Relaxed structures: Pa-3 CoS2(100) on R-3m NaInS2(10-14)

2 cells of CoS2(100) on 2 of NaInS2(10-14), with [01-1] along [1-210]; the film is strained by +1.5% and −2.2% in the plane and +0.4% along its normal. The learned potential PET-MAD placed the film on the substrate, for up to three pairs of terminations. DFT then relaxed up to 6 Å on each side of the interface, with the rest of the substrate held and the rest of the film rigid, and the same atoms of each slab alone.

The interface (20 Co, 14 In, 14 Na and 68 S atoms), relaxed in r2SCAN+rVV10:
116
Lattice="7.6152 0 0 0 7.9018 0 0 0 44.8" pbc="T T F"
S 1.908 6.941 6.634
S 5.716 6.941 6.634
Na 0.003 4.764 6.794
Na 3.811 4.764 6.794
S 1.902 2.556 6.933
S 5.71 2.556 6.933
In 0.003 0.693 7.07
In 3.81 0.693 7.07
Na 1.904 6.601 9.543
Na 5.712 6.601 9.543
S 0 0.837 9.605
S 3.808 0.837 9.605
In 1.904 2.686 9.582
In 5.712 2.686 9.582
S 0 4.488 9.674
S 3.808 4.488 9.674
S 1.904 2.686 12.241
S 5.711 2.686 12.241
Na 0 0.563 12.34
Na 3.808 0.563 12.34
In 0 4.514 12.34
In 3.808 4.514 12.34
S 1.904 6.342 12.439
S 5.711 6.342 12.439
S 0 4.521 14.981
S 3.808 4.521 14.981
Na 1.904 2.398 15.08
Na 5.711 2.398 15.08
In 1.904 6.348 15.08
In 5.711 6.348 15.08
S 0 0.275 15.179
S 3.808 0.275 15.179
S 1.904 6.355 17.721
S 5.711 6.355 17.721
In 0 0.281 17.82
In 3.808 0.281 17.82
Na 0 4.232 17.82
Na 3.808 4.232 17.82
S 1.904 2.109 17.919
S 5.711 2.109 17.919
S 0.012 0.3 20.463
S 3.806 0.29 20.456
In 1.918 2.124 20.581
In 5.711 2.118 20.568
S 0.013 3.948 20.629
S 3.811 3.979 20.625
Na 1.896 6.072 20.627
Na 5.729 6.076 20.612
Na 3.818 0.005 23.237
S 5.691 2.139 23.191
S 1.954 2.158 23.235
In 3.821 4.035 23.225
In 7.61 3.973 23.233
Na 7.6 7.896 23.234
S 5.779 5.773 23.518
S 1.869 5.665 23.695
S 0.682 0.196 25.886
S 7.417 3.209 25.903
S 4.453 4.089 25.918
S 3.599 7.192 25.882
Co 5.494 2.2 26.548
Co 1.691 6.143 26.461
Co 5.451 6.095 26.468
Co 1.647 2.147 26.566
S 6.511 0.184 26.982
S 3.582 1.084 27.035
S 2.682 4.13 27.028
S 7.384 5.051 26.974
S 0.807 2.156 28.714
S 5.478 3.046 28.706
S 4.623 6.116 28.686
S 1.665 6.991 28.679
Co 3.569 0.196 29.288
Co 7.371 0.184 29.284
Co 3.562 4.143 29.282
Co 7.382 4.147 29.283
S 5.479 1.285 29.89
S 2.522 2.163 29.9
S 1.672 5.243 29.878
S 6.33 6.116 29.881
S 0.614 0.182 31.464
S 7.394 3.267 31.464
S 4.422 4.133 31.464
S 3.586 7.218 31.464
Co 1.683 2.158 32.07
Co 5.49 2.158 32.07
Co 1.683 6.109 32.07
Co 5.49 6.109 32.07
S 6.559 0.182 32.676
S 3.586 1.049 32.676
S 2.751 4.133 32.676
S 7.394 5 32.676
S 0.847 2.158 34.227
S 5.49 3.024 34.227
S 4.655 6.109 34.227
S 1.683 6.975 34.227
Co 3.586 0.182 34.833
Co 7.394 0.182 34.833
Co 3.586 4.133 34.833
Co 7.394 4.133 34.833
S 5.49 1.291 35.438
S 2.518 2.158 35.438
S 1.683 5.242 35.438
S 6.325 6.109 35.438
S 0.614 0.182 36.989
S 7.394 3.267 36.989
S 4.422 4.133 36.989
S 3.586 7.218 36.989
Co 1.683 2.158 37.595
Co 5.49 2.158 37.595
Co 1.683 6.109 37.595
Co 5.49 6.109 37.595
S 6.559 0.182 38.2
S 3.586 1.049 38.2
S 2.751 4.133 38.2
S 7.394 5 38.2

The strained slab of Pa-3 CoS2(100) alone (20 Co and 40 S atoms), relaxed in r2SCAN+rVV10:
60
Lattice="7.6152 0 0 0 7.9018 0 0 0 25.6" pbc="T T F"
S 0.683 0.161 6.593
S 7.416 3.199 6.59
S 4.49 4.112 6.593
S 3.609 7.149 6.59
Co 1.631 2.141 7.317
Co 5.504 2.215 7.315
Co 5.438 6.092 7.317
Co 1.696 6.166 7.315
S 6.524 0.189 7.726
S 3.576 1.07 7.727
S 2.716 4.14 7.726
S 7.384 5.021 7.727
S 0.808 2.159 9.444
S 5.478 3.048 9.44
S 4.616 6.11 9.444
S 1.67 6.999 9.44
Co 3.573 0.196 10.021
Co 7.37 0.189 10.019
Co 3.562 4.14 10.019
Co 7.381 4.147 10.021
S 5.478 1.285 10.623
S 2.526 2.167 10.629
S 1.67 5.236 10.623
S 6.334 6.118 10.629
S 0.612 0.183 12.194
S 7.392 3.268 12.194
S 4.419 4.134 12.194
S 3.584 7.219 12.194
Co 1.68 2.159 12.8
Co 5.488 2.159 12.8
Co 1.68 6.11 12.8
Co 5.488 6.11 12.8
S 6.557 0.183 13.406
S 3.584 1.05 13.406
S 2.749 4.134 13.406
S 7.392 5.001 13.406
S 0.845 2.159 14.956
S 5.488 3.025 14.956
S 4.653 6.11 14.956
S 1.68 6.976 14.956
Co 3.584 0.183 15.562
Co 7.392 0.183 15.562
Co 3.584 4.134 15.562
Co 7.392 4.134 15.562
S 5.488 1.292 16.168
S 2.515 2.159 16.168
S 1.68 5.243 16.168
S 6.323 6.11 16.168
S 0.612 0.183 17.719
S 7.392 3.268 17.719
S 4.419 4.134 17.719
S 3.584 7.219 17.719
Co 1.68 2.159 18.324
Co 5.488 2.159 18.324
Co 1.68 6.11 18.324
Co 5.488 6.11 18.324
S 6.557 0.183 18.93
S 3.584 1.05 18.93
S 2.749 4.134 18.93
S 7.392 5.001 18.93
